Relaxed structures from a DFT study of Al on Si's site next to C on Si's site in SiO2 (P3221)

They can include metastable forms, forms that only their symmetry keeps from distorting, and reference structures, such as a clean host or a free molecule. Many lattices were held, and may come from another functional. Learned potentials proposed many of the starting structures, and made any amorphous part.

A supercell with the defect (1 Al, 1 C, 48 O and 22 Si atoms, net moment 1 μB), relaxed in r2SCAN:
72
Lattice="0 -8.5203 -5.416 0 8.5203 -5.416 9.8384 0 -5.416" pbc="T T T"
O 8.074 0.614 -13.792
O 8.744 3.083 -13.255
O 6.242 -1.159 -13.202
Si 9.747 -4.297 -12.62
Si 7.178 -0.004 -12.596
Si 9.646 4.274 -12.649
O 8.804 -3.136 -12.022
O 8.681 5.373 -11.969
O 6.256 1.156 -11.948
O 8.152 -0.621 -11.465
O 3.242 -0.586 -11.443
O 5.646 3.681 -11.416
Si 8.7 -2.011 -10.853
Si 3.792 -1.967 -10.814
Si 6.182 2.292 -10.801
Si 8.669 6.515 -10.821
O 7.65 -5.998 -10.181
O 5.24 -1.737 -10.154
O 7.644 2.519 -10.155
O 2.689 2.335 -10.07
O 2.794 -2.49 -9.653
O 7.692 -2.546 -9.707
O 0.226 1.681 -9.674
O 5.193 1.754 -9.618
O 7.737 6.079 -9.584
Si 1.311 -2.339 -9.066
Si 8.704 1.959 -9.075
Si 6.22 6.34 -9.051
Si 8.626 -6.539 -9.015
Si 6.255 -2.298 -9.022
Si 3.77 2.032 -8.941
O 5.679 4.924 -8.452
O 0.891 -3.724 -8.363
O 5.763 -3.704 -8.403
O 8.194 0.587 -8.408
O 3.402 0.635 -8.056
O 6.347 -1.181 -7.853
O 1.129 -1.148 -7.934
O 8.876 3.057 -7.901
O 3.884 -5.446 -7.805
O 3.808 3.187 -7.837
Si 4.761 -4.212 -7.223
Si 7.262 -0.015 -7.226
Si 4.794 4.331 -7.248
C 2.746 0.528 -6.935
O 3.822 -3.021 -6.755
O 1.757 1.359 -6.743
O 1.361 -7.377 -6.593
O 6.32 1.147 -6.612
O 3.861 5.448 -6.568
O 8.207 -0.604 -6.053
O 3.065 -0.309 -6.076
O 0.779 3.668 -6.075
O 5.734 3.66 -6.115
O 0.796 -4.904 -5.995
Al 3.785 -1.891 -5.464
Si 6.216 2.272 -5.45
Si 1.256 -6.322 -5.381
Si 1.351 2.329 -5.419
O 0.293 -1.733 -4.768
O 5.349 -1.59 -4.824
O 0.345 6.679 -4.84
O 2.738 2.577 -4.677
O 0.265 1.66 -4.442
O 5.178 1.758 -4.322
O 2.751 -2.436 -4.212
Si 1.306 -2.243 -3.607
Si 3.775 1.998 -3.569
O 0.72 -3.623 -2.98
O 3.226 0.602 -2.977
O 1.328 -1.148 -2.4
Si 2.297 -0.016 -1.8

A supercell with the defect (1 Al, 1 C, 48 O and 22 Si atoms, net moment 1 μB), relaxed in HSE06:
72
Lattice="0 -8.5203 -5.416 0 8.5203 -5.416 9.8384 0 -5.416" pbc="T T T"
O 8.078 0.625 -13.782
O 8.753 3.089 -13.269
O 6.255 -1.152 -13.205
Si 9.646 4.273 -12.65
Si 9.759 -4.298 -12.619
Si 7.188 -0.004 -12.592
O 8.819 -3.144 -12.011
O 8.676 5.357 -11.965
O 6.271 1.146 -11.931
O 3.255 -0.595 -11.455
O 8.165 -0.631 -11.476
O 5.651 3.668 -11.421
Si 8.7 -2.016 -10.852
Si 3.79 -1.971 -10.812
Si 6.179 2.286 -10.795
Si 8.661 6.502 -10.825
O 7.633 -6 -10.171
O 5.228 -1.741 -10.141
O 7.629 2.522 -10.135
O 2.671 2.329 -10.05
O 2.781 -2.481 -9.661
O 7.68 -2.545 -9.721
O 0.208 1.676 -9.692
O 5.177 1.754 -9.626
O 7.72 6.075 -9.596
Si 1.301 -2.335 -9.075
Si 8.702 1.964 -9.073
Si 8.621 -6.536 -9.019
Si 6.255 -2.294 -9.022
Si 6.215 6.348 -9.05
Si 3.764 2.036 -8.936
O 0.899 -3.707 -8.35
O 5.777 -3.696 -8.392
O 8.202 0.597 -8.396
O 5.673 4.939 -8.447
O 3.408 0.647 -8.041
O 6.355 -1.171 -7.866
O 1.132 -1.133 -7.948
O 8.892 3.065 -7.91
O 3.899 -5.437 -7.817
O 3.812 3.197 -7.845
Si 4.774 -4.213 -7.222
Si 7.269 -0.016 -7.227
Si 4.798 4.332 -7.25
C 2.752 0.529 -6.928
O 3.839 -3.027 -6.749
O 1.769 1.355 -6.73
O 1.376 -7.386 -6.585
O 6.331 1.14 -6.607
O 3.868 5.436 -6.553
O 8.206 -0.621 -6.063
O 3.063 -0.319 -6.085
O 5.742 3.65 -6.134
O 0.775 3.657 -6.084
O 0.804 -4.917 -6.002
Al 3.784 -1.899 -5.462
Si 6.212 2.268 -5.457
Si 1.254 -6.33 -5.381
Si 1.344 2.325 -5.419
O 0.282 -1.73 -4.754
O 5.335 -1.581 -4.81
O 0.327 6.668 -4.838
O 2.715 2.582 -4.659
O 0.248 1.658 -4.457
O 5.158 1.763 -4.346
O 2.737 -2.445 -4.226
Si 1.304 -2.239 -3.607
Si 3.771 2.007 -3.572
O 0.721 -3.609 -2.967
O 3.237 0.614 -2.97
O 1.346 -1.139 -2.411
Si 2.312 -0.015 -1.801

A supercell with the defect (1 Al, 1 C, 48 O and 22 Si atoms, net moment 1 μB), relaxed in PBEsol:
72
Lattice="0 -8.5203 -5.416 0 8.5203 -5.416 9.8384 0 -5.416" pbc="T T T"
O 8.061 0.6 -13.815
O 6.225 -1.174 -13.182
O 8.722 3.075 -13.233
Si 9.739 -4.295 -12.62
Si 7.169 -0.002 -12.597
Si 9.643 4.272 -12.649
O 8.785 -3.125 -12.037
O 6.238 1.167 -11.962
O 8.688 5.395 -11.973
O 8.156 -0.596 -11.454
O 3.235 -0.562 -11.417
O 5.643 3.701 -11.399
Si 8.707 -2 -10.855
Si 3.793 -1.961 -10.813
Si 6.184 2.299 -10.799
Si 8.672 6.532 -10.81
O 7.67 -5.978 -10.2
O 5.255 -1.726 -10.164
O 7.661 2.532 -10.171
O 2.71 2.339 -10.094
O 7.712 -2.547 -9.691
O 0.243 1.678 -9.655
O 2.808 -2.515 -9.645
O 5.213 1.743 -9.599
O 7.748 6.073 -9.568
Si 8.707 1.95 -9.077
Si 6.216 6.339 -9.053
Si 8.626 -6.539 -9.016
Si 1.325 -2.327 -9.038
Si 6.259 -2.304 -9.019
Si 3.772 2.024 -8.94
O 5.673 4.906 -8.476
O 0.888 -3.743 -8.38
O 5.766 -3.728 -8.418
O 8.187 0.564 -8.426
O 3.402 0.614 -8.064
O 1.139 -1.139 -7.923
O 8.864 3.042 -7.885
O 3.869 -5.461 -7.786
O 6.331 -1.197 -7.828
O 3.789 3.179 -7.823
Si 4.784 4.335 -7.254
Si 4.754 -4.214 -7.225
Si 7.253 -0.014 -7.224
C 2.724 0.515 -6.95
O 3.81 -3.01 -6.776
O 1.747 1.368 -6.768
O 1.339 -7.366 -6.613
O 6.304 1.165 -6.631
O 3.844 5.469 -6.593
O 3.034 -0.317 -6.072
O 0.78 3.679 -6.062
O 5.727 3.685 -6.1
O 0.795 -4.882 -5.979
O 8.207 -0.575 -6.033
Al 3.786 -1.888 -5.469
Si 6.219 2.284 -5.451
Si 1.258 -6.315 -5.384
Si 1.356 2.324 -5.422
O 0.317 -1.723 -4.785
O 5.36 -1.571 -4.839
O 0.361 6.707 -4.831
O 2.759 2.579 -4.693
O 0.28 1.638 -4.433
O 5.201 1.747 -4.304
O 2.775 -2.456 -4.198
Si 1.315 -2.254 -3.609
Si 3.781 1.987 -3.566
O 0.718 -3.648 -3.002
O 3.227 0.577 -2.99
O 1.317 -1.168 -2.382
Si 2.289 -0.018 -1.796

A supercell with the defect (1 Al, 1 C, 48 O and 22 Si atoms, net moment 1 μB), relaxed in RPBE:
72
Lattice="0 -8.5203 -5.416 0 8.5203 -5.416 9.8384 0 -5.416" pbc="T T T"
O 8.074 0.573 -13.833
O 6.219 -1.179 -13.17
O 8.72 3.05 -13.218
Si 9.722 -4.295 -12.616
Si 7.172 -0.001 -12.6
Si 9.634 4.267 -12.647
O 8.755 -3.122 -12.042
O 6.236 1.184 -11.984
O 8.656 5.391 -11.993
O 8.161 -0.576 -11.441
O 3.229 -0.546 -11.413
O 5.646 3.722 -11.386
Si 8.708 -1.994 -10.852
Si 3.788 -1.952 -10.808
Si 6.194 2.308 -10.804
Si 8.67 6.529 -10.821
O 7.699 -5.975 -10.212
O 5.264 -1.715 -10.177
O 7.681 2.545 -10.185
O 2.737 2.362 -10.12
O 7.724 -2.544 -9.671
O 2.815 -2.497 -9.618
O 0.275 1.664 -9.644
O 5.233 1.731 -9.596
O 7.762 6.06 -9.561
Si 8.71 1.946 -9.074
Si 8.644 -6.554 -9.019
Si 1.308 -2.333 -9.048
Si 6.255 -2.304 -9.018
Si 6.224 6.333 -9.049
Si 3.782 2.022 -8.948
O 5.676 4.895 -8.475
O 0.877 -3.756 -8.388
O 5.755 -3.737 -8.428
O 8.181 0.548 -8.443
O 3.39 0.597 -8.083
O 1.071 -1.15 -7.92
O 8.839 3.031 -7.865
O 3.855 -5.475 -7.763
O 6.303 -1.197 -7.817
O 3.788 3.17 -7.816
Si 4.743 -4.213 -7.221
Si 7.242 -0.011 -7.227
Si 4.779 4.337 -7.244
C 2.723 0.52 -6.949
O 3.788 -3.01 -6.779
O 1.734 1.374 -6.775
O 1.33 -7.348 -6.634
O 6.294 1.179 -6.64
O 3.82 5.469 -6.59
O 3.039 -0.302 -6.059
O 5.731 3.706 -6.079
O 0.791 -4.862 -5.966
O 8.204 -0.565 -6.031
O 0.778 3.699 -6.043
Al 3.792 -1.893 -5.46
Si 1.269 -6.304 -5.389
Si 1.364 2.337 -5.414
Si 6.231 2.293 -5.446
O 0.372 6.702 -4.866
O 0.338 -1.726 -4.807
O 5.374 -1.566 -4.841
O 2.78 2.599 -4.701
O 0.3 1.634 -4.413
O 5.226 1.746 -4.283
O 2.79 -2.475 -4.178
Si 1.319 -2.265 -3.61
Si 3.789 1.984 -3.563
O 0.715 -3.666 -3.009
O 3.228 0.561 -3.009
O 1.299 -1.17 -2.382
Si 2.28 -0.016 -1.804
